Relaxed structures: P21/c Ba2TiO4(010) on 4H SiC(0001)A

1 cell of Ba2TiO4(010) on 8 of SiC(0001)A, with [100] along [11-20]; the film is strained by +4.3% and −1.8% in the plane and −0.6% along its normal. The learned potential PET-MAD placed the film on the substrate, for up to three pairs of terminations. DFT then relaxed up to 6 Å on each side of the interface, with the rest of the substrate held and the rest of the film rigid, and the same atoms of each slab alone.

The interface (20 Ba, 80 C, 40 O, 80 Si and 10 Ti atoms), relaxed in r2SCAN+rVV10:
230
Lattice="6.1479 0 0 0 10.6485 0 0 0 57.6" pbc="T T F"
Si 3.072 1.773 6.58
Si 6.146 7.097 6.58
C 1.63 0.942 7.508
C 4.512 0.941 7.506
C 3.071 3.441 7.503
C 1.438 6.265 7.506
C 4.704 6.266 7.508
C 6.145 8.765 7.503
C 6.144 3.549 7.642
C 3.07 8.873 7.642
Si 6.145 -0.001 7.852
Si 3.071 5.324 7.852
Si 1.448 2.712 8.199
Si 4.692 2.71 8.2
Si 6.145 5.225 8.201
Si 1.619 8.034 8.2
Si 4.522 8.036 8.199
Si 3.071 10.549 8.201
C 6.147 -0.001 9.907
C 3.073 5.324 9.907
C 3.073 0.009 10.079
C 1.545 2.656 10.078
C 4.6 2.656 10.078
C 6.147 5.333 10.079
C 1.526 7.98 10.078
C 4.619 7.981 10.078
Si 6.147 1.761 10.645
Si 1.548 4.443 10.645
Si 4.598 4.443 10.645
Si 3.073 7.085 10.645
Si 1.524 9.767 10.645
Si 4.622 9.767 10.645
Si 3.073 1.773 10.678
Si -0.001 7.098 10.678
C 0 1.775 12.547
C 3.074 1.775 12.547
C 1.537 4.437 12.547
C 4.611 4.437 12.547
C 0 7.099 12.547
C 3.074 7.099 12.547
C 1.537 9.761 12.547
C 4.611 9.761 12.547
Si 0 0 13.171
Si 3.074 0 13.171
Si 1.537 2.662 13.171
Si 4.611 2.662 13.171
Si 0 5.324 13.171
Si 3.074 5.324 13.171
Si 1.537 7.986 13.171
Si 4.611 7.986 13.171
C 0 0 15.056
C 3.074 0 15.056
C 1.537 2.662 15.056
C 4.611 2.662 15.056
C 0 5.324 15.056
C 3.074 5.324 15.056
C 1.537 7.986 15.056
C 4.611 7.986 15.056
Si 1.537 0.887 15.687
Si 4.611 0.887 15.687
Si 0 3.549 15.687
Si 3.074 3.549 15.687
Si 1.537 6.212 15.687
Si 4.611 6.212 15.687
Si 0 8.874 15.687
Si 3.074 8.874 15.687
C 1.537 0.887 17.579
C 4.611 0.887 17.579
C 0 3.549 17.579
C 3.074 3.549 17.579
C 1.537 6.212 17.579
C 4.611 6.212 17.579
C 0 8.874 17.579
C 3.074 8.874 17.579
Si 0 0 18.202
Si 3.074 0 18.202
Si 1.537 2.662 18.202
Si 4.611 2.662 18.202
Si 0 5.324 18.202
Si 3.074 5.324 18.202
Si 1.537 7.986 18.202
Si 4.611 7.986 18.202
C 0 0 20.088
C 3.074 0 20.088
C 1.537 2.662 20.088
C 4.611 2.662 20.088
C 0 5.324 20.088
C 3.074 5.324 20.088
C 1.537 7.986 20.088
C 4.611 7.986 20.088
Si 0 1.775 20.718
Si 3.074 1.775 20.718
Si 1.537 4.437 20.718
Si 4.611 4.437 20.718
Si 0 7.099 20.718
Si 3.074 7.099 20.718
Si 1.537 9.761 20.718
Si 4.611 9.761 20.718
C 0 1.775 22.61
C 3.074 1.775 22.61
C 1.537 4.437 22.61
C 4.611 4.437 22.61
C 0 7.099 22.61
C 3.074 7.099 22.61
C 1.537 9.761 22.61
C 4.611 9.761 22.61
Si 0 0 23.234
Si 3.074 0 23.234
Si 1.537 2.662 23.234
Si 4.611 2.662 23.234
Si 0 5.324 23.234
Si 3.074 5.324 23.234
Si 1.537 7.986 23.234
Si 4.611 7.986 23.234
C 0 0 25.119
C 3.074 0 25.119
C 1.537 2.662 25.119
C 4.611 2.662 25.119
C 0 5.324 25.119
C 3.074 5.324 25.119
C 1.537 7.986 25.119
C 4.611 7.986 25.119
Si 4.614 0.879 25.746
Si 3.066 3.55 25.745
Si 0.003 3.554 25.743
Si 1.534 6.213 25.746
Si 4.614 6.215 25.749
Si 1.538 0.884 25.761
Si 0 8.875 25.76
Si 3.079 8.874 25.756
C 1.543 0.884 27.642
C 4.622 0.876 27.645
C 3.05 3.543 27.643
C 6.138 3.561 27.65
C 1.534 6.22 27.641
C 4.614 6.212 27.62
C 0.008 8.876 27.653
C 3.093 8.866 27.652
Si 4.599 2.654 28.187
Si 1.503 2.664 28.297
Si 0.012 5.346 28.294
Si 3.059 5.33 28.254
Si 1.546 7.993 28.266
Si 4.636 7.988 28.309
Si 0.006 10.638 28.321
Si 3.097 10.627 28.293
C 4.556 2.662 30.125
C 3.106 5.372 30.1
C 1.572 7.999 30.131
C 0.059 0.011 30.179
C 1.434 2.588 30.201
C 6.119 5.374 30.192
C 4.658 7.851 30.165
C 3.076 10.638 30.184
Si 2.986 1.74 30.393
Si 4.604 4.483 30.37
Si 3.077 7.087 30.725
Si 1.56 9.77 30.721
Si 6.059 1.734 30.797
Si 0.066 7.124 30.899
Ba 1.678 4.44 32.252
Ba 4.681 9.75 32.326
O 2.94 6.979 32.408
O 1.611 9.696 32.421
O 5.789 1.79 32.46
Ti 1.77 8.189 33.487
O 3.628 3.639 33.886
Ti 5.177 2.731 34.058
O 0.166 4.096 34.265
Ba 4.751 6.186 34.434
O 0.405 8 34.636
O 3.141 8.336 34.632
O 5.276 1.801 35.582
O 2.344 0.542 35.833
Ba 1.967 3.204 35.962
Ba 4.861 9.852 35.974
Ba 1.819 7.474 37.035
O 4.609 7.233 37.213
O 0.52 5.106 37.359
Ti 1.967 0.297 37.525
O 3.78 4.326 37.63
O 0.576 9.833 37.901
Ti 5.029 5.618 37.984
O 1.582 1.899 38.297
O 3.525 10.36 38.272
Ba 5.006 1.996 38.461
O 1.854 7.196 39.544
Ba 1.92 4.366 39.655
Ba 5.155 8.616 39.651
O 5.21 5.796 39.764
Ba 2.066 0.335 40.841
O 5.493 0.429 41.016
O 3.547 2.61 41.021
Ti 2.04 7.367 41.325
O 0.344 3.156 41.398
O 3.417 8.478 41.714
Ti 5.116 2.042 41.785
O 2.413 5.753 42.094
O 0.472 7.939 42.087
Ba 5.14 5.663 42.27
O 2.14 0.474 43.346
Ba 2.081 3.292 43.459
Ba 4.989 9.692 43.453
O 4.928 1.875 43.566
Ba 1.931 7.321 44.648
O 0.452 5.037 44.841
O 4.659 7.226 44.813
Ti 1.956 0.291 45.126
O 3.652 4.509 45.204
O 0.576 9.833 45.509
Ti 5.029 5.618 45.593
O 1.616 1.917 45.908
O 3.514 10.348 45.866
Ba 5.06 2.036 46.033
O 1.817 7.336 47.232
Ba 5.088 8.624 47.216
Ba 2.026 4.485 47.418
O 5.181 5.786 47.37
Ba 2.083 0.724 48.425
O 3.796 2.696 48.389
O 5.603 0.309 48.598
Ti 1.908 7.564 49.022
O 0.447 3.029 49.103
Ti 5.161 1.939 49.355
O 2.948 9.057 49.401
O 2.656 6.035 49.602
O 0.172 7.742 49.656
Ba 5.144 5.336 49.769
Ba 4.922 9.604 50.808
O 4.665 1.411 50.975

The strained slab of P21/c Ba2TiO4(010) alone (20 Ba, 40 O and 10 Ti atoms), relaxed in r2SCAN+rVV10:
70
Lattice="6.1479 0 0 0 10.6485 0 0 0 32" pbc="T T F"
O 1.787 6.991 6.582
Ba 2.069 4.541 6.747
Ba 2.271 0.282 7.806
O 5.927 0.969 7.946
O 3.454 2.698 7.916
O 0.109 3.992 8.174
Ti 2.283 7.536 8.201
O 3.72 8.621 8.434
Ti 5.2 2.506 8.534
O 2.719 5.919 8.976
Ba 5.359 6.328 9.13
O 0.916 8.299 9.164
O 2.32 0.71 10.199
Ba 5.282 10.083 10.154
O 5.117 2.264 10.317
Ba 2.204 3.556 10.342
Ba 2.164 7.637 11.516
O 4.86 7.501 11.634
O 0.646 5.32 11.69
Ti 2.151 0.546 11.976
O 3.881 4.704 12.085
O 0.767 10.097 12.343
Ti 5.221 5.881 12.426
O 1.774 2.163 12.739
O 3.716 10.624 12.714
Ba 5.197 2.26 12.903
O 2.046 7.46 13.986
Ba 2.111 4.63 14.098
Ba 5.347 8.88 14.093
O 5.402 6.06 14.206
Ba 2.257 0.599 15.283
O 5.684 0.693 15.458
O 3.738 2.874 15.463
O 0.535 3.42 15.84
Ti 2.231 7.631 15.767
Ti 5.308 2.306 16.227
O 3.608 8.742 16.156
O 2.605 6.017 16.536
O 0.663 8.202 16.529
Ba 5.331 5.926 16.712
O 2.331 0.738 17.789
Ba 2.272 3.556 17.901
Ba 5.181 9.956 17.895
O 5.119 2.139 18.008
Ba 2.122 7.585 19.09
O 0.644 5.301 19.283
O 4.851 7.489 19.255
Ti 2.147 0.555 19.568
O 3.843 4.773 19.646
Ti 5.221 5.881 20.035
O 0.767 10.097 19.951
O 1.808 2.181 20.35
O 3.705 10.611 20.308
Ba 5.251 2.3 20.475
O 2.009 7.6 21.674
Ba 5.279 8.888 21.658
O 5.373 6.049 21.812
Ba 2.217 4.748 21.86
O 3.987 2.96 22.831
Ba 2.275 0.988 22.867
O 5.794 0.573 23.04
O 0.638 3.292 23.546
Ti 2.1 7.828 23.464
Ti 5.353 2.203 23.797
O 3.14 9.321 23.843
O 2.848 6.299 24.044
O 0.363 8.006 24.098
Ba 5.336 5.6 24.211
Ba 5.114 9.868 25.25
O 4.856 1.675 25.417

The interface (20 Ba, 80 C, 40 O, 80 Si and 10 Ti atoms), relaxed in r2SCAN+rVV10:
230
Lattice="6.1479 0 0 0 10.6485 0 0 0 57.6" pbc="T T F"
C 0.018 0.01 6.586
C 3.049 0.013 6.591
C 1.536 2.64 6.594
C 3.092 5.334 6.586
C 6.123 5.337 6.591
C 4.61 7.965 6.594
Si 1.532 0.888 7.023
Si 4.606 6.213 7.023
Si 4.608 0.702 7.095
Si 0.149 3.639 7.092
Si 2.921 3.638 7.091
Si 1.534 6.026 7.095
Si 3.223 8.963 7.092
Si 5.995 8.962 7.091
C 1.536 0.887 9.01
C 4.61 0.903 9.004
C 3.088 3.54 9.004
C 6.132 3.542 9.004
C 1.536 6.227 9.004
C 4.61 6.211 9.01
C 0.014 8.864 9.004
C 3.058 8.866 9.004
Si 0.014 0.008 9.588
Si 3.058 0.009 9.59
Si 1.536 2.645 9.589
Si 4.611 2.661 9.598
Si 3.088 5.332 9.588
Si 6.132 5.333 9.59
Si 1.537 7.986 9.598
Si 4.61 7.969 9.589
C 0 0 11.488
C 3.074 0 11.488
C 1.537 2.662 11.488
C 4.611 2.662 11.488
C 0 5.324 11.488
C 3.074 5.324 11.488
C 1.537 7.986 11.488
C 4.611 7.986 11.488
Si 0 1.775 12.119
Si 3.074 1.775 12.119
Si 1.537 4.437 12.119
Si 4.611 4.437 12.119
Si 0 7.099 12.119
Si 3.074 7.099 12.119
Si 1.537 9.761 12.119
Si 4.611 9.761 12.119
C 0 1.775 14.011
C 3.074 1.775 14.011
C 1.537 4.437 14.011
C 4.611 4.437 14.011
C 0 7.099 14.011
C 3.074 7.099 14.011
C 1.537 9.761 14.011
C 4.611 9.761 14.011
Si 0 0 14.634
Si 3.074 0 14.634
Si 1.537 2.662 14.634
Si 4.611 2.662 14.634
Si 0 5.324 14.634
Si 3.074 5.324 14.634
Si 1.537 7.986 14.634
Si 4.611 7.986 14.634
C 0 0 16.52
C 3.074 0 16.52
C 1.537 2.662 16.52
C 4.611 2.662 16.52
C 0 5.324 16.52
C 3.074 5.324 16.52
C 1.537 7.986 16.52
C 4.611 7.986 16.52
Si 1.537 0.887 17.15
Si 4.611 0.887 17.15
Si 0 3.549 17.15
Si 3.074 3.549 17.15
Si 1.537 6.212 17.15
Si 4.611 6.212 17.15
Si 0 8.874 17.15
Si 3.074 8.874 17.15
C 1.537 0.887 19.042
C 4.611 0.887 19.042
C 0 3.549 19.042
C 3.074 3.549 19.042
C 1.537 6.212 19.042
C 4.611 6.212 19.042
C 0 8.874 19.042
C 3.074 8.874 19.042
Si 0 0 19.665
Si 3.074 0 19.665
Si 1.537 2.662 19.665
Si 4.611 2.662 19.665
Si 0 5.324 19.665
Si 3.074 5.324 19.665
Si 1.537 7.986 19.665
Si 4.611 7.986 19.665
C 0 0 21.551
C 3.074 0 21.551
C 1.537 2.662 21.551
C 4.611 2.662 21.551
C 0 5.324 21.551
C 3.074 5.324 21.551
C 1.537 7.986 21.551
C 4.611 7.986 21.551
Si 0 1.775 22.182
Si 3.074 1.775 22.182
Si 1.537 4.437 22.182
Si 4.611 4.437 22.182
Si 0 7.099 22.182
Si 3.074 7.099 22.182
Si 1.537 9.761 22.182
Si 4.611 9.761 22.182
C 0 1.775 24.074
C 3.074 1.775 24.074
C 1.537 4.437 24.074
C 4.611 4.437 24.074
C 0 7.099 24.074
C 3.074 7.099 24.074
C 1.537 9.761 24.074
C 4.611 9.761 24.074
Si 0 0 24.697
Si 3.074 0 24.697
Si 1.537 2.662 24.697
Si 4.611 2.662 24.697
Si 0 5.324 24.697
Si 3.074 5.324 24.697
Si 1.537 7.986 24.697
Si 4.611 7.986 24.697
C 0.014 0.006 26.604
C 3.078 0.008 26.598
C 1.531 2.649 26.606
C 4.631 2.682 26.557
C 0.007 5.338 26.637
C 3.089 5.35 26.586
C 1.545 7.977 26.559
C 4.626 7.988 26.584
Si 3.082 3.566 27.081
Si 4.621 0.915 27.177
Si 0.008 3.571 27.249
Si 0.025 8.862 27.199
Si 3.075 8.858 27.183
Si 1.547 0.864 27.29
Si 1.551 6.225 27.262
Si 4.627 6.244 27.299
C 3.083 3.589 28.889
C 4.622 0.983 29.04
C 0.072 8.843 29.046
C 3.061 8.845 29.018
C 0.02 3.588 29.226
C 1.573 6.231 29.198
C 4.648 6.277 29.311
C 1.577 0.835 29.402
Si 4.58 2.717 29.637
Si 1.601 2.696 29.655
Si 3.108 5.322 29.663
Si 1.581 8.027 29.787
Si 4.63 8.224 29.819
Si 3.321 10.507 29.767
Si 5.938 10.518 29.811
Si 0.053 5.386 30.051
C 3.098 3.566 30.545
C 4.612 9.785 31.025
O 1.614 8.211 31.422
Ba 1.76 0.665 32.44
Ba 1.863 4.629 33.18
Ti 1.922 7.951 33.335
O 5.54 4.007 33.426
O 3.108 2.26 33.688
O 3.314 6.955 33.74
O 5.975 1.059 33.936
Ti 4.882 2.529 34.158
O 2.262 9.534 34.158
O 0.542 7.295 34.266
Ba 4.935 9.323 34.311
Ba 4.901 5.619 35.589
O 2.038 4.423 35.658
Ba 1.738 1.558 35.917
O 4.97 2.953 35.899
Ba 1.765 8.102 36.909
O 4.486 8.273 37.016
O 0.34 10.384 37.199
Ti 1.804 4.567 37.421
O 3.558 0.433 37.516
O 0.413 5.658 37.784
Ti 4.867 9.873 37.867
O 1.42 2.943 38.18
O 3.362 5.131 38.155
Ba 4.843 2.846 38.344
O 1.692 8.294 39.427
Ba 1.757 0.476 39.538
Ba 4.993 6.875 39.534
O 5.048 9.695 39.647
Ba 1.903 4.507 40.724
O 3.384 2.232 40.904
O 5.33 4.412 40.899
Ti 1.877 8.124 41.208
O 0.181 1.686 41.281
O 3.254 7.013 41.597
Ti 4.954 2.8 41.669
O 0.309 7.552 41.97
O 2.251 9.737 41.977
Ba 4.977 9.828 42.153
O 1.977 4.368 43.23
Ba 1.918 1.55 43.342
Ba 4.827 5.798 43.336
O 4.765 2.967 43.449
Ba 1.768 8.17 44.531
O 4.497 8.265 44.696
O 0.289 10.454 44.724
Ti 1.793 4.551 45.009
O 3.489 0.333 45.087
O 0.413 5.658 45.392
Ti 4.867 9.873 45.476
O 3.351 5.143 45.749
O 1.454 2.925 45.791
Ba 4.897 2.806 45.916
Ba 4.925 6.866 47.099
O 1.655 8.155 47.115
Ba 1.863 0.357 47.301
O 5.019 9.705 47.253
O 3.633 2.146 48.272
Ba 1.921 4.118 48.308
O 5.44 4.533 48.481
Ti 1.746 7.926 48.905
O 0.284 1.813 48.987
Ti 4.999 2.903 49.238
O 2.785 6.434 49.284
O 0.009 7.749 49.539
O 2.493 9.456 49.484
Ba 4.981 10.155 49.652
Ba 4.76 5.886 50.691
O 4.502 3.431 50.858

The interface (20 Ba, 80 C, 40 O, 80 Si and 10 Ti atoms), relaxed in r2SCAN+rVV10:
230
Lattice="6.1479 0 0 0 10.6485 0 0 0 60.48" pbc="T T F"
C 1.532 0.915 7.792
C 0.015 3.538 7.802
C 3.045 3.537 7.797
C 4.606 6.239 7.792
C 3.089 8.862 7.802
C 6.119 8.861 7.797
Si 1.531 2.664 8.222
Si 4.605 7.988 8.222
Si 4.603 2.845 8.297
Si 3.245 5.225 8.306
Si 5.977 5.233 8.299
Si 1.529 8.169 8.297
Si 0.171 10.549 8.306
Si 2.903 10.557 8.299
C 3.09 0.01 10.207
C 6.129 0.01 10.208
C 4.609 2.639 10.208
C 1.536 2.662 10.213
C 0.016 5.335 10.207
C 3.055 5.334 10.208
C 1.535 7.963 10.208
C 4.61 7.986 10.213
Si 0.011 1.781 10.814
Si 3.061 1.78 10.814
Si 1.536 4.423 10.814
Si 4.611 4.435 10.816
Si 3.085 7.105 10.814
Si 6.134 7.105 10.814
Si 4.61 9.747 10.814
Si 1.537 9.759 10.816
C 0 1.775 12.71
C 3.074 1.775 12.71
C 1.537 4.437 12.71
C 4.611 4.437 12.71
C 0 7.099 12.71
C 3.074 7.099 12.71
C 1.537 9.761 12.71
C 4.611 9.761 12.71
Si 0 0 13.333
Si 3.074 0 13.333
Si 1.537 2.662 13.333
Si 4.611 2.662 13.333
Si 0 5.324 13.333
Si 3.074 5.324 13.333
Si 1.537 7.986 13.333
Si 4.611 7.986 13.333
C 0 0 15.219
C 3.074 0 15.219
C 1.537 2.662 15.219
C 4.611 2.662 15.219
C 0 5.324 15.219
C 3.074 5.324 15.219
C 1.537 7.986 15.219
C 4.611 7.986 15.219
Si 1.537 0.887 15.85
Si 4.611 0.887 15.85
Si 0 3.549 15.85
Si 3.074 3.549 15.85
Si 1.537 6.212 15.85
Si 4.611 6.212 15.85
Si 0 8.874 15.85
Si 3.074 8.874 15.85
C 1.537 0.887 17.742
C 4.611 0.887 17.742
C 0 3.549 17.742
C 3.074 3.549 17.742
C 1.537 6.212 17.742
C 4.611 6.212 17.742
C 0 8.874 17.742
C 3.074 8.874 17.742
Si 0 0 18.365
Si 3.074 0 18.365
Si 1.537 2.662 18.365
Si 4.611 2.662 18.365
Si 0 5.324 18.365
Si 3.074 5.324 18.365
Si 1.537 7.986 18.365
Si 4.611 7.986 18.365
C 0 0 20.25
C 3.074 0 20.25
C 1.537 2.662 20.25
C 4.611 2.662 20.25
C 0 5.324 20.25
C 3.074 5.324 20.25
C 1.537 7.986 20.25
C 4.611 7.986 20.25
Si 0 1.775 20.881
Si 3.074 1.775 20.881
Si 1.537 4.437 20.881
Si 4.611 4.437 20.881
Si 0 7.099 20.881
Si 3.074 7.099 20.881
Si 1.537 9.761 20.881
Si 4.611 9.761 20.881
C 0 1.775 22.773
C 3.074 1.775 22.773
C 1.537 4.437 22.773
C 4.611 4.437 22.773
C 0 7.099 22.773
C 3.074 7.099 22.773
C 1.537 9.761 22.773
C 4.611 9.761 22.773
Si 0 0 23.396
Si 3.074 0 23.396
Si 1.537 2.662 23.396
Si 4.611 2.662 23.396
Si 0 5.324 23.396
Si 3.074 5.324 23.396
Si 1.537 7.986 23.396
Si 4.611 7.986 23.396
C 0 0 25.282
C 3.074 0 25.282
C 1.537 2.662 25.282
C 4.611 2.662 25.282
C 0 5.324 25.282
C 3.074 5.324 25.282
C 1.537 7.986 25.282
C 4.611 7.986 25.282
Si 1.537 0.887 25.912
Si 4.611 0.887 25.912
Si 0 3.549 25.912
Si 3.074 3.549 25.912
Si 1.537 6.212 25.912
Si 4.611 6.212 25.912
Si 0 8.874 25.912
Si 3.074 8.874 25.912
C 1.55 0.904 27.78
C 4.589 0.903 27.812
C 3.065 3.546 27.83
C 6.142 3.539 27.819
C 1.529 6.228 27.798
C 4.591 6.227 27.803
C 0.008 8.85 27.794
C 3.048 8.874 27.849
Si 0.011 10.643 28.29
Si 3.044 5.331 28.427
Si 6.144 5.333 28.384
Si 4.606 8.012 28.445
Si 3.055 10.647 28.439
Si 1.526 2.661 28.459
Si 4.607 2.685 28.469
Si 1.523 7.966 28.528
C 0.045 10.647 30.053
C 0.002 5.31 30.186
C 2.996 5.306 30.256
C 4.611 8.095 30.324
C 3.052 0.011 30.432
C 1.473 2.648 30.465
C 4.612 2.72 30.513
Si 3.044 1.815 30.685
C 1.516 7.932 30.66
Si 4.737 9.897 30.878
Si 6.092 1.603 30.973
Si 4.596 4.704 30.999
Si 5.964 6.961 31.008
Si 1.398 9.81 30.994
Si 1.454 4.492 31.061
Si 3.247 6.985 31.06
C 4.631 6.198 32.251
C 5.649 0.304 32.384
O 5.173 0.545 33.602
Ba 5.092 8.444 34.042
Ba 5.253 4.613 34.886
O 2.735 5.103 35.354
O 0.313 6.91 35.407
Ti 5.331 1.06 35.459
O 3.152 8.132 35.608
O 0.552 2.088 35.84
Ti 2.073 6.657 35.929
O 5.673 10.126 36.246
O 3.872 1.731 36.259
Ba 2.178 10.391 36.521
Ba 2.117 3.62 37.462
O 5.302 4.827 37.492
O 2.042 6.404 37.711
Ba 5.128 7.692 37.678
Ba 5.125 1.188 38.827
O 1.667 1.01 38.952
O 3.613 9.518 38.976
Ti 5.122 4.703 39.267
O 0.698 8.877 39.371
O 3.733 3.605 39.655
Ti 2.039 10.039 39.739
O 0.534 4.133 40.026
O 4.74 6.32 40.051
Ba 2.015 6.417 40.215
O 5.012 0.969 41.299
Ba 2.165 2.388 41.406
Ba 5.077 8.787 41.41
O 2.22 10.217 41.518
Ba 5.223 4.756 42.595
O 2.502 4.851 42.771
O 0.556 7.031 42.776
Ti 5.197 1.14 43.079
O 3.501 7.577 43.153
O 0.426 2.251 43.469
Ti 2.126 6.463 43.54
O 3.629 1.711 43.841
O 5.571 10.175 43.848
Ba 2.149 10.084 44.025
O 5.297 4.895 45.101
Ba 1.999 3.465 45.207
Ba 5.238 7.713 45.213
O 1.937 6.296 45.321
Ba 5.088 1.093 46.403
O 1.669 0.998 46.567
O 3.61 9.458 46.596
Ti 5.114 4.712 46.88
O 0.661 8.931 46.958
O 3.733 3.605 47.264
Ti 2.039 10.039 47.347
O 0.523 4.12 47.62
O 4.774 6.338 47.662
Ba 2.069 6.457 47.788
O 4.975 1.109 48.987
Ba 2.097 2.397 48.971
O 2.191 10.207 49.125
Ba 5.183 8.906 49.172
O 0.805 7.117 50.143
Ba 5.24 5.145 50.179
O 2.612 4.73 50.353
Ti 5.066 1.337 50.777
O 3.604 7.45 50.858
Ti 2.171 6.36 51.109
O 6.106 2.829 51.155
O 3.329 1.514 51.411
O 5.814 10.456 51.356
Ba 2.154 9.757 51.523
Ba 1.932 3.377 52.563
O 1.675 5.832 52.729
